Relaxed structures from a DFT study of interstitial H in amorphous In-Ga-Zn oxide (In:Ga:Zn = 2:3:1)

They can include metastable forms and reference structures, such as a clean host or a free molecule. Learned potentials proposed many of the starting structures, and made any amorphous part.

A periodic cell (Ga36HIn24O102Zn12, charge -1), relaxed in r2SCAN:
175
Lattice="12.9499 0 0 0 12.9499 0 0 0 12.9499" pbc="T T T"
O 11.716 9.587 0.005
O 7.878 6.364 0.149
In 11.644 3.206 0.185
O 0.243 6.907 0.18
Ga 0.293 12.855 0.363
O 0.271 1.835 0.545
Zn 10.001 10.348 0.491
O 6.278 8.793 0.68
O 4.921 0.744 0.766
Zn 9.547 5.617 0.797
O 6.548 11.36 1.137
O 1.454 11.576 1.214
Ga 7.796 12.695 1.211
In 6.52 5.171 1.272
O 10.049 2.049 1.448
O 3.097 5.514 1.455
O 9.426 11.944 1.465
In 2.979 0.174 1.635
O 2.631 2.454 1.573
Ga 8.291 2.556 1.624
In 12.211 8.329 1.601
O 5.494 3.371 1.713
O 12.558 4.243 1.787
O 12.05 12.6 1.805
In 1.086 5.715 1.917
O 10.409 6.867 1.935
O 1.882 8.411 1.884
In 3.91 7.699 2.129
O 8.269 4.322 2.253
O 10.136 9.585 2.302
Ga 6.586 9.862 2.259
O 7.468 1.122 2.45
Ga 10.821 0.808 2.559
In 0.762 2.497 2.642
O 5.589 6.444 2.615
Zn 5.569 1.207 2.716
In 3.718 3.909 2.781
O 4.869 9.52 2.887
O 7.682 8.35 3.013
Ga 9.482 8.071 3.066
In 0.497 11.644 3.133
O 0.031 6.944 3.169
O 12.797 9.589 3.241
O 4.239 12.555 3.205
O 1.593 0.58 3.29
Ga 9.391 11.111 3.26
O 11.98 1.921 3.54
Zn 11.42 5.92 3.5
O 7.541 11.025 3.505
O 1.663 4.212 3.65
Ga 1.539 8.695 3.775
Ga 6.674 7.108 3.934
Ga 4.037 10.832 3.861
O 10.113 12.734 3.945
O 4.454 2.141 4.039
Ga 8.473 4.266 4.146
O 3.057 7.63 4.101
O 2.218 10.577 4.195
O 9.244 2.506 4.42
O 10.558 7.585 4.543
Zn 3.083 0.855 4.585
O 4.438 4.776 4.639
O 10.265 4.912 4.633
O 8.036 6.058 4.595
O 9.981 10.271 4.839
In 11.188 3.026 5.056
O 7.035 3.441 5.098
In 11.791 9.292 5.139
O 12.538 11.576 5.182
Zn 6.862 11.695 5.187
Ga 5.21 3.259 5.321
O 5.776 7.705 5.401
O 4.968 11.093 5.424
Ga 1.458 4.36 5.521
In 3.967 6.539 5.624
O 0.803 8.769 5.642
Ga 10.961 12.564 5.593
Ga 8.068 1.972 5.742
Ga 9.483 6.594 5.752
O 6.947 0.549 5.895
O 12.593 4.301 6.019
O 2.436 2.946 6.067
O 2.399 0.19 6.22
O 11.285 1.311 6.247
O 1.95 6.023 6.174
In 1.377 11.335 6.285
O 8.665 8.205 6.382
Ga 9.37 10.031 6.564
O 7.536 10.426 6.639
Ga 6.846 8.499 6.697
Ga 1.085 7.485 6.918
O 5.257 2.753 7.09
Ga 4.374 10.772 7.103
O 10.065 11.828 7.053
Ga 2.03 1.694 7.3
O 11.118 9.415 7.261
O 8.861 2.45 7.384
O 9.807 5.981 7.448
O 2.705 10.244 7.417
Zn 5.851 0.863 7.515
O 12.324 7 7.495
O 4.446 5.961 7.62
Ga 12.226 5.133 7.678
O 5.439 9.338 7.721
In 10.923 1.905 8.178
Ga 5.004 4.234 8.211
O 6.981 7.322 8.219
O 0.513 11.672 8.202
O 5.181 12.078 8.178
O 0.416 1.845 8.264
O 2.082 7.802 8.428
Zn 6.708 10.826 8.362
In 11.494 11.184 8.489
O 0.83 4.891 8.646
Ga 8.729 6.951 8.604
O 11.331 3.881 8.745
O 3.008 1.133 8.808
Ga 7.8 2.738 8.892
Ga 11.552 8.048 8.894
O 7.063 1.041 9.099
O 3.438 3.892 9.09
In 2.602 5.846 9.088
In 5.108 7.776 9.122
O 6.574 4.116 9.184
O 11.403 0.274 9.341
O 9.695 8.459 9.28
In 2.052 9.754 9.44
In 1.033 0.255 9.621
O 12.614 9.434 9.621
Zn 0.339 3.378 9.724
O 8.019 10.998 9.671
Zn 4.264 12.719 9.915
O 9.129 3.002 10.122
Ga 3.262 2.461 10.193
O 8.653 5.949 10.165
O 3.978 9.177 10.162
O 2.505 11.765 10.226
O 4.564 6.107 10.271
O 11.673 6.655 10.254
Ga 9.19 9.812 10.445
Ga 7.451 12.677 10.355
In 10.391 4.803 10.462
O 10.684 10.936 10.603
In 6.687 5.648 10.75
O 1.424 2.119 10.786
O 4.731 1.588 10.862
O 6.492 7.896 11.039
O 1.882 6.186 11.083
O 5.864 12.039 11.053
Ga 10.841 12.921 11.067
O 8.958 0.292 11.208
O 12.457 4.31 11.408
Ga 0.081 6.086 11.413
Ga 12.457 10.19 11.402
O 1.342 9.69 11.625
O 12.608 12.196 11.662
O 10.921 1.688 11.83
Ga 9.101 2.152 11.759
O 3.254 3.474 12.042
In 4.87 9.125 12.026
In 3.601 5.6 12.197
O 8.861 9.33 12.179
Zn 2.368 11.332 12.173
O 5.648 4.785 12.343
O 9.95 4.279 12.498
O 2.23 0.408 12.617
In 5.314 2.583 12.624
Ga 7.57 8.081 12.558
Ga 1.954 2.262 12.659
H 7.358 0.322 12.784
O 7.635 2.658 12.804
Zn 1.794 8.267 12.849
Ga 5.42 12.119 12.837
O 3.695 7.645 12.92
O 4.08 10.863 12.886

A periodic cell (Ga36HIn24O102Zn12, charge -1), relaxed in HSE06:
175
Lattice="12.9499 0 0 0 12.9499 0 0 0 12.9499" pbc="T T T"
O 11.723 9.567 0.003
In 11.648 3.193 0.165
O 7.871 6.377 0.188
O 0.252 6.905 0.182
Ga 0.281 12.844 0.373
O 0.273 1.814 0.526
Zn 9.998 10.321 0.491
O 6.298 8.832 0.662
O 4.91 0.744 0.761
Zn 9.546 5.636 0.803
O 6.523 11.388 1.166
O 1.45 11.583 1.223
Ga 7.797 12.695 1.217
In 6.513 5.17 1.273
O 10.053 2.044 1.453
O 3.082 5.506 1.458
O 9.414 11.925 1.46
In 2.965 0.177 1.635
O 2.625 2.441 1.57
Ga 8.299 2.555 1.62
In 12.214 8.324 1.605
O 5.47 3.388 1.694
O 12.608 4.207 1.728
O 12.056 12.604 1.827
In 1.076 5.698 1.902
O 10.415 6.886 1.948
O 1.896 8.421 1.897
In 3.901 7.693 2.147
O 8.25 4.311 2.259
O 10.139 9.589 2.31
Ga 6.581 9.871 2.261
O 7.462 1.129 2.438
Ga 10.836 0.822 2.571
In 0.76 2.492 2.621
O 5.595 6.46 2.602
Zn 5.56 1.199 2.698
In 3.704 3.901 2.772
O 4.864 9.521 2.884
O 7.68 8.358 3.015
O 0.038 6.933 3.146
Ga 9.478 8.085 3.072
In 0.503 11.635 3.135
O 12.799 9.582 3.244
O 4.214 12.549 3.199
O 1.581 0.58 3.282
Ga 9.395 11.119 3.255
O 11.983 1.953 3.534
Zn 11.408 5.97 3.539
O 7.548 11.022 3.51
O 1.656 4.195 3.644
Ga 1.54 8.693 3.784
Ga 6.675 7.114 3.928
Ga 4.028 10.828 3.861
O 10.124 12.739 3.943
O 4.458 2.144 4.029
Ga 8.477 4.27 4.147
O 3.063 7.633 4.113
O 2.212 10.572 4.208
O 9.248 2.518 4.44
Zn 3.073 0.86 4.571
O 4.434 4.771 4.622
O 10.267 4.913 4.634
O 8.039 6.063 4.581
O 10.548 7.6 4.556
O 9.998 10.289 4.837
In 11.189 3.035 5.053
O 7.043 3.45 5.107
In 11.795 9.305 5.143
O 12.551 11.579 5.182
Zn 6.859 11.697 5.192
Ga 5.219 3.261 5.304
O 5.778 7.685 5.404
O 4.956 11.092 5.423
Ga 1.455 4.359 5.509
In 3.967 6.523 5.618
O 0.784 8.734 5.634
Ga 10.969 12.563 5.589
Ga 8.074 1.986 5.758
Ga 9.458 6.612 5.757
O 6.962 0.559 5.898
O 12.595 4.294 6.024
O 2.43 2.957 6.07
O 2.39 0.207 6.215
O 11.287 1.318 6.235
O 1.948 6.02 6.164
In 1.375 11.365 6.297
O 8.646 8.227 6.351
Ga 9.371 10.035 6.551
O 7.537 10.43 6.644
Ga 6.838 8.505 6.692
Ga 1.08 7.47 6.921
O 10.079 11.824 7.045
O 5.253 2.763 7.072
Ga 4.367 10.77 7.103
Ga 2.033 1.709 7.296
O 11.113 9.42 7.259
O 8.871 2.442 7.402
O 9.765 5.998 7.445
O 2.691 10.27 7.431
Zn 5.865 0.868 7.512
O 12.328 6.981 7.524
O 4.445 5.959 7.612
Ga 12.255 5.114 7.69
O 5.428 9.336 7.718
In 10.952 1.904 8.161
Ga 5.004 4.234 8.198
O 6.986 7.354 8.228
O 0.487 11.703 8.188
O 5.18 12.078 8.171
O 0.421 1.844 8.266
O 2.079 7.793 8.428
Zn 6.705 10.826 8.359
In 11.49 11.183 8.486
Ga 8.721 6.949 8.626
O 11.326 3.88 8.745
O 0.853 4.877 8.652
O 3.01 1.145 8.802
Ga 7.808 2.743 8.9
Ga 11.558 8.038 8.915
O 7.065 1.049 9.105
O 3.455 3.901 9.102
In 2.611 5.846 9.099
In 5.118 7.776 9.125
O 6.575 4.121 9.167
O 11.384 0.281 9.332
O 9.703 8.448 9.288
In 2.071 9.733 9.451
In 1.064 0.256 9.593
O 12.622 9.431 9.623
Zn 0.345 3.372 9.739
O 8.001 10.986 9.685
Zn 4.271 12.723 9.914
O 9.108 3.025 10.149
Ga 3.268 2.468 10.194
O 8.64 5.941 10.177
O 3.986 9.156 10.17
O 2.5 11.758 10.206
O 4.56 6.115 10.268
O 11.674 6.644 10.271
Ga 9.195 9.813 10.437
Ga 7.451 12.677 10.353
In 10.386 4.801 10.47
O 10.687 10.933 10.579
In 6.672 5.634 10.739
O 1.441 2.1 10.78
O 4.729 1.602 10.87
O 1.886 6.167 11.089
O 6.481 7.87 11.052
O 5.867 12.065 11.059
Ga 10.844 12.921 11.056
O 8.96 0.284 11.198
O 12.463 4.299 11.399
Ga 0.085 6.072 11.422
Ga 12.461 10.186 11.403
O 1.347 9.687 11.624
O 12.583 12.18 11.684
O 10.905 1.682 11.834
Ga 9.089 2.131 11.755
In 4.865 9.101 12.036
O 3.247 3.472 12.05
In 3.601 5.593 12.201
O 8.867 9.312 12.163
Zn 2.371 11.336 12.162
O 5.651 4.788 12.338
O 9.986 4.309 12.509
O 2.235 0.393 12.621
In 5.306 2.585 12.627
Ga 7.571 8.076 12.555
Ga 1.958 2.242 12.653
H 7.372 0.32 12.778
O 7.641 2.651 12.807
Ga 5.416 12.117 12.839
O 3.702 7.63 12.937
Zn 1.799 8.266 12.863
O 4.089 10.853 12.853

A periodic cell (Ga36HIn24O102Zn12, charge +1), relaxed in r2SCAN:
175
Lattice="12.9499 0 0 0 12.9499 0 0 0 12.9499" pbc="T T T"
O 11.74 9.675 0.042
In 11.662 3.125 0.138
O 7.917 6.35 0.159
O 0.21 6.906 0.172
Ga 0.05 12.793 0.394
O 0.34 1.696 0.497
Zn 9.958 10.36 0.47
O 6.295 8.773 0.616
O 5.118 0.763 0.742
Zn 9.572 5.548 0.789
O 6.761 11.355 0.93
O 1.494 11.81 1.07
In 6.54 5.18 1.273
O 3.094 5.538 1.439
O 10.122 2.043 1.496
O 9.477 11.968 1.522
In 3.054 0.267 1.65
O 2.644 2.468 1.55
Ga 8.355 2.51 1.593
In 12.201 8.35 1.599
O 5.485 3.388 1.726
O 12.675 4.141 1.657
O 1.895 8.454 1.849
In 1.073 5.713 1.875
O 10.405 6.812 1.941
Ga 7.769 12.468 1.927
O 12.027 12.546 1.927
In 3.916 7.726 2.098
Ga 6.598 9.83 2.137
O 8.292 4.28 2.199
O 10.178 9.521 2.263
O 7.459 1.186 2.528
In 0.776 2.494 2.632
O 5.605 6.476 2.582
Ga 10.835 0.83 2.662
Zn 5.539 1.334 2.703
In 3.714 3.972 2.778
O 4.916 9.553 2.836
O 7.689 8.452 3.029
O 4.396 12.531 3.048
O 0.04 6.947 3.137
Ga 9.476 8.021 3.055
O 12.833 9.622 3.236
In 0.588 11.663 3.159
O 1.657 0.599 3.297
Ga 9.592 11.047 3.268
O 7.615 11.195 3.377
O 12.037 1.91 3.605
O 1.662 4.217 3.637
Zn 11.436 5.962 3.553
Ga 1.575 8.721 3.748
Ga 4.085 10.889 3.805
Ga 6.683 7.149 3.897
O 4.42 2.183 4.046
O 10.127 12.718 4.012
Ga 8.517 4.276 4.09
O 3.084 7.653 4.074
O 2.265 10.603 4.135
O 9.284 2.499 4.395
O 8.1 6.111 4.468
O 10.581 7.581 4.541
O 4.438 4.797 4.638
O 10.28 4.905 4.634
Zn 2.919 1.143 4.718
O 9.989 10.18 4.824
O 7.076 3.476 5.048
In 11.207 3.032 5.103
In 11.835 9.272 5.148
O 12.559 11.582 5.201
Zn 6.891 11.708 5.184
Ga 5.262 3.297 5.287
O 5.796 7.692 5.383
O 5.008 11.096 5.377
Ga 1.45 4.363 5.506
In 3.973 6.564 5.611
O 0.852 8.78 5.635
Ga 8.085 1.99 5.704
Ga 9.502 6.582 5.738
Ga 11.006 12.592 5.65
O 6.957 0.574 5.848
O 2.312 2.836 5.999
O 12.596 4.33 6.019
O 1.969 6.012 6.163
O 2.375 0.172 6.255
O 11.279 1.333 6.31
In 1.377 11.32 6.321
O 8.682 8.177 6.403
Ga 9.392 10.002 6.561
O 7.557 10.414 6.57
Ga 6.862 8.468 6.684
Ga 1.106 7.479 6.911
O 5.267 2.772 7.05
Ga 4.399 10.757 7.048
O 10.071 11.793 7.039
Ga 1.967 1.654 7.346
O 11.138 9.399 7.255
O 8.821 2.466 7.367
O 9.833 5.957 7.428
O 2.734 10.247 7.417
Zn 5.863 0.867 7.467
O 12.347 7 7.492
O 4.45 5.975 7.611
Ga 12.211 5.138 7.685
O 5.464 9.33 7.684
O 5.204 12.07 8.127
In 10.812 1.906 8.235
Ga 5.005 4.246 8.181
O 6.978 7.281 8.203
O 0.386 1.793 8.337
Zn 6.736 10.814 8.302
O 0.527 11.635 8.264
O 2.107 7.798 8.42
In 11.491 11.162 8.492
O 0.825 4.867 8.643
Ga 8.736 6.923 8.579
O 11.322 3.872 8.745
O 3.003 1.117 8.821
Ga 7.773 2.725 8.883
Ga 11.552 8.022 8.891
O 3.432 3.882 9.044
O 7.038 1.03 9.094
In 2.583 5.838 9.098
In 5.086 7.757 9.067
O 6.545 4.082 9.2
O 11.272 0.233 9.332
O 9.692 8.433 9.263
In 2.056 9.752 9.435
O 12.604 9.405 9.627
O 8.033 10.985 9.625
In 1.028 0.224 9.683
Zn 0.313 3.353 9.714
Zn 4.269 12.654 9.83
O 9.161 2.884 10.085
O 8.652 5.895 10.129
O 4.001 9.187 10.12
Ga 3.245 2.475 10.162
O 11.66 6.621 10.246
O 4.552 6.101 10.262
O 2.517 11.755 10.289
Ga 7.449 12.648 10.32
Ga 9.177 9.783 10.422
In 10.379 4.768 10.461
O 10.673 10.901 10.615
In 6.677 5.655 10.708
O 1.428 2.12 10.813
O 4.617 1.511 10.942
O 6.513 7.872 11.005
O 5.87 12.055 11.045
O 1.868 6.191 11.097
Ga 10.754 12.836 11.055
O 8.86 0.19 11.365
O 12.44 4.277 11.401
Ga 0.064 6.063 11.408
Ga 12.461 10.148 11.391
O 1.348 9.659 11.617
O 12.617 12.187 11.629
Ga 9.098 2.079 11.75
H 3.538 0.778 11.939
O 10.905 1.574 11.861
O 3.274 3.511 12.018
In 4.887 9.112 11.973
In 3.621 5.612 12.186
O 8.883 9.3 12.161
Zn 2.373 11.267 12.224
O 5.7 4.764 12.33
O 2.723 0.555 12.481
O 9.913 4.169 12.485
Ga 7.601 8.042 12.515
In 5.359 2.612 12.615
Ga 1.963 2.328 12.655
O 7.621 2.422 12.819
Zn 1.793 8.206 12.811
Ga 5.452 12.1 12.828
O 3.713 7.648 12.893
O 4.125 10.843 12.905

A periodic cell (Ga36HIn24O102Zn12, charge +1), relaxed in HSE06:
175
Lattice="12.9499 0 0 0 12.9499 0 0 0 12.9499" pbc="T T T"
O 11.746 9.647 0.034
In 11.665 3.12 0.122
O 7.902 6.355 0.182
O 0.22 6.903 0.171
Ga 0.05 12.789 0.397
O 0.342 1.687 0.483
Zn 9.961 10.331 0.468
O 6.307 8.792 0.599
O 5.107 0.761 0.737
Zn 9.559 5.56 0.791
O 6.748 11.364 0.954
O 1.498 11.817 1.07
In 6.531 5.176 1.274
O 3.08 5.528 1.445
O 10.12 2.037 1.496
O 9.477 11.95 1.518
O 2.64 2.452 1.552
Ga 8.357 2.506 1.593
O 12.712 4.12 1.611
In 12.203 8.345 1.605
In 3.042 0.27 1.654
O 5.466 3.4 1.715
In 1.066 5.704 1.861
O 10.4 6.826 1.944
O 1.91 8.456 1.863
Ga 7.78 12.46 1.937
O 12.042 12.551 1.938
In 3.909 7.716 2.115
Ga 6.592 9.827 2.132
O 8.273 4.269 2.205
O 10.187 9.52 2.269
O 7.452 1.179 2.51
In 0.774 2.49 2.615
O 5.613 6.488 2.571
Ga 10.851 0.837 2.661
Zn 5.531 1.318 2.696
In 3.703 3.963 2.772
O 4.915 9.549 2.833
O 7.69 8.457 3.025
O 4.381 12.518 3.028
O 0.034 6.934 3.107
Ga 9.476 8.031 3.059
O 12.839 9.618 3.238
In 0.596 11.656 3.162
O 1.647 0.6 3.295
Ga 9.604 11.051 3.263
O 7.63 11.197 3.385
O 12.034 1.943 3.589
O 1.656 4.198 3.631
Zn 11.419 5.985 3.558
Ga 1.585 8.728 3.756
Ga 4.081 10.884 3.801
Ga 6.686 7.154 3.892
O 4.42 2.183 4.042
O 10.148 12.72 4.004
Ga 8.518 4.279 4.093
O 3.091 7.655 4.086
O 2.264 10.6 4.132
O 9.281 2.508 4.412
O 8.102 6.114 4.456
O 10.575 7.59 4.547
O 4.433 4.791 4.624
O 10.28 4.903 4.63
Zn 2.891 1.173 4.72
O 10.017 10.195 4.82
In 11.204 3.038 5.093
O 7.08 3.485 5.059
In 11.842 9.274 5.151
O 12.578 11.588 5.204
Zn 6.886 11.713 5.191
Ga 5.267 3.299 5.275
O 5.799 7.674 5.383
O 4.994 11.098 5.378
Ga 1.446 4.363 5.495
In 3.976 6.549 5.605
O 0.838 8.743 5.623
Ga 11.016 12.593 5.643
Ga 8.087 2.004 5.721
Ga 9.48 6.599 5.739
O 6.966 0.584 5.853
O 2.302 2.841 6.003
O 12.597 4.319 6.022
O 1.971 6.005 6.156
O 2.365 0.193 6.263
O 11.284 1.341 6.294
O 8.665 8.201 6.361
In 1.365 11.363 6.353
Ga 9.395 10.005 6.544
O 7.559 10.421 6.576
Ga 6.856 8.478 6.675
Ga 1.101 7.463 6.91
O 5.26 2.784 7.037
Ga 4.388 10.755 7.049
O 10.085 11.789 7.024
O 11.136 9.404 7.255
Ga 1.966 1.671 7.354
O 8.828 2.459 7.383
O 9.789 5.975 7.422
O 2.714 10.276 7.432
Zn 5.872 0.87 7.467
O 12.35 6.981 7.516
O 4.453 5.977 7.606
Ga 12.243 5.119 7.694
O 5.45 9.329 7.677
O 5.198 12.069 8.124
In 10.831 1.91 8.214
Ga 5.006 4.248 8.173
O 6.986 7.318 8.207
Zn 6.729 10.812 8.301
O 0.493 11.675 8.265
O 0.388 1.789 8.351
O 2.101 7.787 8.418
In 11.479 11.168 8.491
O 0.848 4.85 8.646
Ga 8.728 6.921 8.599
O 11.314 3.875 8.742
O 3.002 1.13 8.825
Ga 7.78 2.731 8.893
Ga 11.557 8.018 8.905
O 7.04 1.038 9.099
O 3.449 3.891 9.06
In 2.59 5.837 9.108
In 5.098 7.749 9.064
O 6.548 4.092 9.185
O 11.221 0.241 9.315
O 9.699 8.425 9.269
In 2.077 9.726 9.449
O 12.611 9.405 9.628
O 8.016 10.977 9.638
In 1.069 0.226 9.67
Zn 0.315 3.347 9.729
Zn 4.281 12.658 9.839
O 9.141 2.913 10.111
O 8.641 5.891 10.142
O 4.009 9.157 10.125
Ga 3.252 2.484 10.171
O 4.55 6.106 10.262
O 11.662 6.614 10.258
O 2.519 11.744 10.275
Ga 7.455 12.651 10.318
Ga 9.181 9.785 10.415
In 10.375 4.77 10.464
O 10.675 10.903 10.598
In 6.666 5.64 10.707
O 1.444 2.107 10.815
O 4.615 1.527 10.955
O 6.503 7.845 11.015
Ga 10.755 12.845 11.043
O 1.87 6.171 11.098
O 5.879 12.084 11.056
O 8.864 0.193 11.357
O 12.442 4.272 11.393
Ga 0.068 6.054 11.413
Ga 12.466 10.148 11.389
O 1.354 9.656 11.616
O 12.597 12.178 11.642
Ga 9.093 2.072 11.748
O 10.896 1.576 11.864
H 3.545 0.781 11.952
O 3.268 3.513 12.031
In 4.881 9.081 11.979
O 8.884 9.286 12.146
In 3.619 5.605 12.187
Zn 2.381 11.266 12.22
O 5.699 4.761 12.33
O 2.734 0.548 12.483
O 9.943 4.192 12.491
Ga 7.601 8.035 12.508
In 5.358 2.611 12.624
Ga 1.968 2.316 12.656
O 7.627 2.428 12.823
Zn 1.795 8.207 12.828
Ga 5.452 12.096 12.833
O 3.716 7.629 12.909
O 4.139 10.828 12.871

A periodic cell (Ga36HIn24O102Zn12, charge +1), relaxed in r2SCAN:
175
Lattice="12.9499 0 0 0 12.9499 0 0 0 12.9499" pbc="T T T"
O 11.756 9.653 0.028
O 7.847 6.33 0.085
In 11.634 3.175 0.182
O 0.246 6.937 0.15
Ga 0.317 12.84 0.362
O 0.288 1.828 0.522
Zn 10.001 10.38 0.474
O 6.288 8.787 0.624
O 4.993 0.746 0.732
Zn 9.506 5.549 0.75
O 6.723 11.38 0.973
O 1.479 11.578 1.211
In 6.492 5.158 1.264
O 3.098 5.53 1.428
O 10.078 2.037 1.467
O 9.481 11.973 1.53
In 2.993 0.174 1.64
O 2.641 2.457 1.568
Ga 8.316 2.503 1.582
In 12.21 8.349 1.601
O 5.46 3.354 1.713
O 12.53 4.25 1.775
O 12.076 12.592 1.8
In 1.077 5.733 1.878
O 10.352 6.807 1.889
O 1.884 8.427 1.863
Ga 7.776 12.468 1.949
In 3.906 7.72 2.097
Ga 6.592 9.831 2.15
O 8.247 4.277 2.189
O 10.187 9.52 2.262
O 7.409 1.183 2.511
Ga 10.86 0.796 2.572
In 0.762 2.509 2.633
O 5.598 6.478 2.579
Zn 5.491 1.372 2.663
In 3.69 3.945 2.786
O 4.902 9.571 2.838
Ga 9.476 8.015 3.041
O 7.686 8.444 3.023
O 12.943 6.943 3.12
In 0.524 11.654 3.143
O 4.291 12.58 3.164
O 1.601 0.591 3.278
O 12.818 9.601 3.257
Ga 9.603 11.037 3.275
Zn 11.407 5.85 3.399
O 7.627 11.185 3.388
O 12.006 1.906 3.571
O 1.648 4.252 3.612
Ga 1.574 8.739 3.755
Ga 4.068 10.874 3.841
Ga 6.679 7.143 3.897
O 10.176 12.705 3.977
O 4.415 2.175 4.072
Ga 8.476 4.268 4.087
O 3.078 7.66 4.077
O 2.254 10.587 4.176
O 9.247 2.496 4.377
O 8.073 6.092 4.481
O 10.576 7.545 4.505
Zn 3.021 0.926 4.611
O 10.255 4.89 4.597
O 4.422 4.787 4.651
O 9.973 10.159 4.829
In 11.182 3.021 5.07
O 7.036 3.469 5.079
In 11.809 9.221 5.138
O 12.54 11.568 5.199
Zn 6.908 11.665 5.191
Ga 5.217 3.281 5.331
O 5.79 7.702 5.377
O 5.016 11.106 5.401
Ga 1.428 4.381 5.485
In 3.967 6.566 5.607
Ga 11.01 12.597 5.643
Ga 8.072 1.997 5.695
Ga 9.518 6.552 5.713
O 0.841 8.799 5.657
O 6.994 0.543 5.833
O 2.281 2.855 5.963
O 12.572 4.319 6
O 2.316 0.131 6.195
O 1.959 6.023 6.161
O 11.257 1.343 6.32
In 1.363 11.241 6.289
O 8.692 8.15 6.404
Ga 9.396 9.986 6.57
O 7.567 10.4 6.6
Ga 6.871 8.449 6.686
Ga 1.095 7.482 6.916
O 10.079 11.794 7.042
O 5.236 2.758 7.116
Ga 4.42 10.776 7.082
Ga 1.818 1.62 7.193
O 11.132 9.382 7.252
O 8.794 2.474 7.364
O 9.844 5.932 7.414
O 2.758 10.24 7.403
Zn 6.03 0.771 7.484
O 12.342 6.986 7.497
O 4.451 6.006 7.614
Ga 12.207 5.119 7.669
O 5.479 9.33 7.691
H 3.943 1.864 8.01
Ga 5.033 4.306 8.216
O 6.984 7.274 8.206
O 5.228 12.066 8.185
O 0.407 1.722 8.338
In 10.743 1.89 8.251
O 0.532 11.574 8.27
O 2.087 7.817 8.426
Zn 6.746 10.767 8.354
O 3.241 1.391 8.513
In 11.483 11.132 8.493
O 0.835 4.838 8.61
Ga 8.745 6.911 8.561
O 11.352 3.835 8.748
Ga 7.766 2.748 8.897
Ga 11.557 8.003 8.904
O 7.122 1.01 9.104
O 3.477 3.962 9.11
In 2.569 5.862 9.08
In 5.094 7.775 9.08
O 6.574 4.12 9.212
O 9.699 8.423 9.27
O 11.329 0.234 9.356
In 2.063 9.807 9.403
O 12.592 9.388 9.643
O 8.067 10.978 9.645
In 0.843 0.182 9.749
Zn 0.327 3.349 9.712
Zn 4.349 12.722 9.942
O 9.183 2.865 10.064
O 8.668 5.89 10.12
O 4.001 9.231 10.107
Ga 3.268 2.541 10.21
O 11.671 6.602 10.244
O 2.553 11.902 10.163
O 4.585 6.141 10.286
In 10.398 4.759 10.447
Ga 9.207 9.77 10.443
Ga 7.514 12.641 10.351
O 10.692 10.915 10.637
O 1.485 2.077 10.731
O 4.712 1.587 10.796
In 6.702 5.686 10.759
O 6.529 7.929 10.997
O 1.876 6.15 11.075
O 5.929 12.081 11.08
Ga 10.79 12.861 11.1
O 8.904 0.196 11.404
O 12.448 4.279 11.418
Ga 0.077 6.064 11.416
Ga 12.478 10.165 11.393
O 1.39 9.748 11.579
O 12.661 12.217 11.611
O 10.933 1.631 11.827
Ga 9.119 2.107 11.763
O 3.257 3.469 12.027
In 4.879 9.112 11.966
Zn 2.425 11.376 12.127
In 3.609 5.609 12.182
O 8.903 9.304 12.185
O 5.663 4.739 12.324
O 9.876 4.163 12.46
Ga 7.597 8.07 12.523
O 2.273 0.41 12.618
In 5.32 2.57 12.583
Ga 1.971 2.254 12.657
O 7.596 2.408 12.799
Zn 1.795 8.306 12.826
Ga 5.437 12.112 12.836
O 3.694 7.663 12.889
O 4.119 10.853 12.865
